Relaxed crystal structures

Zn2AuSbO6 (P42/mmc), relaxed in r2SCAN+rVV10:
{"group": "P4_2/mmc", "cell": {"a": 6.436, "c": 6.124}, "sites": [["Zn", "2c", 0, 0.5, 0], ["Zn", "2e", 0, 0, 0.25], ["Au", "2f", 0.5, 0.5, 0.25], ["Sb", "2d", 0, 0.5, 0.5], ["O", "4j", 0.1967, 0, 0], ["O", "8p", 0.5, 0.1939, 0.2557]]}

Zn2AuSbO6 (Cccm), relaxed in r2SCAN+rVV10:
{"group": "Cccm", "cell": {"a": 7.527, "b": 9.953, "c": 6.229}, "sites": [["Au", "4a", 0, 0, 0.25], ["Zn", "4b", 0, 0.5, 0.25], ["Sb", "4e", 0.25, 0.25, 0], ["Zn", "4f", 0.25, 0.75, 0], ["O", "8l", 0.0199, 0.3544, 0], ["O", "16m", 0.1911, 0.1319, 0.2489]]}

Zn2AuSbO6 (P21/c), relaxed in r2SCAN+rVV10:
{"group": "P2_1/c", "cell": {"a": 5.109, "b": 6.065, "c": 10.676, "beta": 126.87}, "sites": [["Sb", "2a", 0, 0, 0], ["Au", "2c", 0, 0.5, 0], ["Zn", "4e", 0.2308, 0.2429, 0.8363], ["O", "4e", 0.3055, 0.2521, 0.0506], ["O", "4e", 0.3212, 0.7498, 0.0949], ["O", "4e", -0.0155, -0.0228, 0.8106]]}

Zn2AuSbO6 (P21/c), relaxed in r2SCAN+rVV10:
{"group": "P2_1/n", "cell": {"a": 4.82, "b": 5.238, "c": 9.139, "beta": 90.82}, "sites": [["Sb", "2a", 0, 0, 0], ["Au", "2d", 0.5, 0.5, 0], ["Zn", "4e", 0.529, 0.9205, 0.2524], ["O", "4e", 0.2172, 0.2831, 0.8935], ["O", "4e", 0.7223, 0.228, 0.0911], ["O", "4e", 0.1884, 0.071, 0.1833]]}

Zn2AuSbO6 (P-1), relaxed in r2SCAN+rVV10:
{"group": "P-1", "cell": {"a": 4.97, "b": 5.193, "c": 5.665, "alpha": 114.23, "beta": 64.83, "gamma": 89.71}, "sites": [["Sb", "1a", 0, 0, 0], ["Au", "1e", 0.5, 0.5, 0], ["Zn", "2i", 0.7622, 0.6626, 0.4614], ["O", "2i", 0.7348, 0.7622, 0.1737], ["O", "2i", 0.6036, 0.2778, 0.1726], ["O", "2i", -0.0415, 0.2346, 0.3822]]}

Zn2AuSbO6 (I212121), relaxed in r2SCAN+rVV10:
{"group": "I2_12_12_1", "cell": {"a": 9.848, "b": 9.811, "c": 9.737}, "sites": [["Sb", "8d", 0.2482, 0.2507, 0.2422], ["Au", "4a", 0.9717, 0, 0.25], ["Au", "4b", 0.25, 0.9752, 0], ["Zn", "4c", 0, 0.25, 0.9611], ["Zn", "4a", 0.4739, 0, 0.25], ["Zn", "4b", 0.25, 0.4592, 0], ["Zn", "4c", 0, 0.25, 0.4687], ["O", "8d", 0.364, 0.167, 0.3935], ["O", "8d", 0.3917, 0.3717, 0.1775], ["O", "8d", 0.1652, 0.392, 0.3701], ["O", "8d", 0.1361, 0.3154, 0.094], ["O", "8d", 0.1007, 0.135, 0.3247], ["O", "8d", 0.3421, 0.1062, 0.1243]]}

Zn2AuSbO6 (Ibca), relaxed in r2SCAN+rVV10:
{"group": "Ibca", "cell": {"a": 9.953, "b": 9.576, "c": 9.812}, "sites": [["Sb", "8b", 0.25, 0.25, 0.25], ["Au", "8c", 0.981, 0, 0.25], ["Zn", "8d", 0.25, 0.9589, 0], ["Zn", "8e", 0, 0.25, 0.9692], ["O", "16f", 0.3614, 0.1998, 0.3999], ["O", "16f", 0.3829, 0.3853, 0.1546], ["O", "16f", 0.1564, 0.398, 0.3655]]}

Zn2AuSbO6 (P2/m), relaxed in r2SCAN+rVV10:
{"group": "P2/m", "cell": {"a": 5.031, "b": 3.119, "c": 7.586, "beta": 96.21}, "sites": [["Sb", "1a", 0, 0, 0], ["Au", "1c", 0, 0, 0.5], ["Zn", "2n", 0.5026, 0.5, 0.2629], ["O", "2m", 0.3129, 0, 0.1772], ["O", "2n", 0.8402, 0.5, 0.1234], ["O", "2n", 0.7453, 0.5, 0.4888]]}

Zn2AuSbO6 (C2/m), relaxed in r2SCAN+rVV10:
{"group": "C2/m", "cell": {"a": 12.434, "b": 3.085, "c": 7.941, "beta": 119.29}, "sites": [["Sb", "2a", 0, 0, 0], ["Au", "2d", 0.5, 0, 0.5], ["Zn", "4i", 0.2505, 0.5, 0.1692], ["O", "4i", 0.1606, 0, 1.0031], ["O", "4i", 0.0709, 0.5, 0.1869], ["O", "4i", 0.3812, 0.5, 0.4272]]}

Zn2AuSbO6 (P21/c), relaxed in r2SCAN+rVV10:
{"group": "P2_1/c", "cell": {"a": 9.079, "b": 4.8, "c": 5.488, "beta": 102.07}, "sites": [["Sb", "2a", 0, 0, 0], ["Au", "2b", 0.5, 0, 0], ["Zn", "4e", 0.2595, 0.4986, 0.9379], ["O", "4e", 0.088, 0.7493, 0.7827], ["O", "4e", 0.1977, 0.1781, 0.104], ["O", "4e", 0.4054, 0.7093, 0.1872]]}

Zn2AuSbO6 (Pbam), relaxed in r2SCAN+rVV10:
{"group": "Pbam", "cell": {"a": 9.797, "b": 7.583, "c": 3.143}, "sites": [["Sb", "2a", 0, 0, 0], ["Au", "2c", 0, 0.5, 0], ["Zn", "4h", 0.2428, 0.2429, 0.5], ["O", "4g", 0.1555, 0.1548, 0], ["O", "4h", 0.0811, 0.8659, 0.5], ["O", "4h", 0.1317, 0.4888, 0.5]]}

Zn2AuSbO6 (Pmna), relaxed in r2SCAN+rVV10:
{"group": "Pmna", "cell": {"a": 6.166, "b": 4.568, "c": 8.669}, "sites": [["Sb", "2a", 0, 0, 0], ["Au", "2b", 0.5, 0, 0], ["Zn", "4g", 0.25, 0.4737, 0.25], ["O", "4h", 0, 0.2535, 0.1878], ["O", "8i", 0.2507, 0.2296, 0.9162]]}

Zn2AuSbO6 (Cc), relaxed in r2SCAN+rVV10:
{"group": "Cc", "cell": {"a": 10.812, "b": 7.468, "c": 6.305, "beta": 114.44}, "sites": [["Zn", "4a", 0, 0.0224, 0], ["Zn", "4a", 0.2297, 0.2648, 0.9232], ["Au", "4a", 0.4723, 0.001, 0.4182], ["Sb", "4a", 0.2238, 0.2513, 0.4223], ["O", "4a", 0.0946, 0.2983, 0.084], ["O", "4a", 0.1013, 0.3079, 0.5772], ["O", "4a", 0.1271, 0.012, 0.35], ["O", "4a", 0.3148, 0.4859, 0.4789], ["O", "4a", 0.3421, 0.1903, 0.2609], ["O", "4a", 0.3472, 0.1928, 0.7519]]}

Zn2AuSbO6 (P21/c), relaxed in r2SCAN+rVV10:
{"group": "P2_1/c", "cell": {"a": 5.972, "b": 14.518, "c": 5.608, "beta": 107.24}, "sites": [["Zn", "4e", 0.2022, 0.0537, 0.4728], ["Zn", "4e", 0.2942, 0.5644, 0.5033], ["Au", "4e", 0.2571, 0.6786, 0.9923], ["Sb", "4e", 0.2524, 0.1704, 0.9975], ["O", "4e", 0.0815, 0.6316, 0.6554], ["O", "4e", 0.1476, 0.5683, 0.1362], ["O", "4e", 0.1757, 0.2179, 0.2934], ["O", "4e", 0.3082, 0.0532, 0.1833], ["O", "4e", 0.3955, 0.1082, 0.772], ["O", "4e", 0.4035, 0.7147, 0.3486]]}
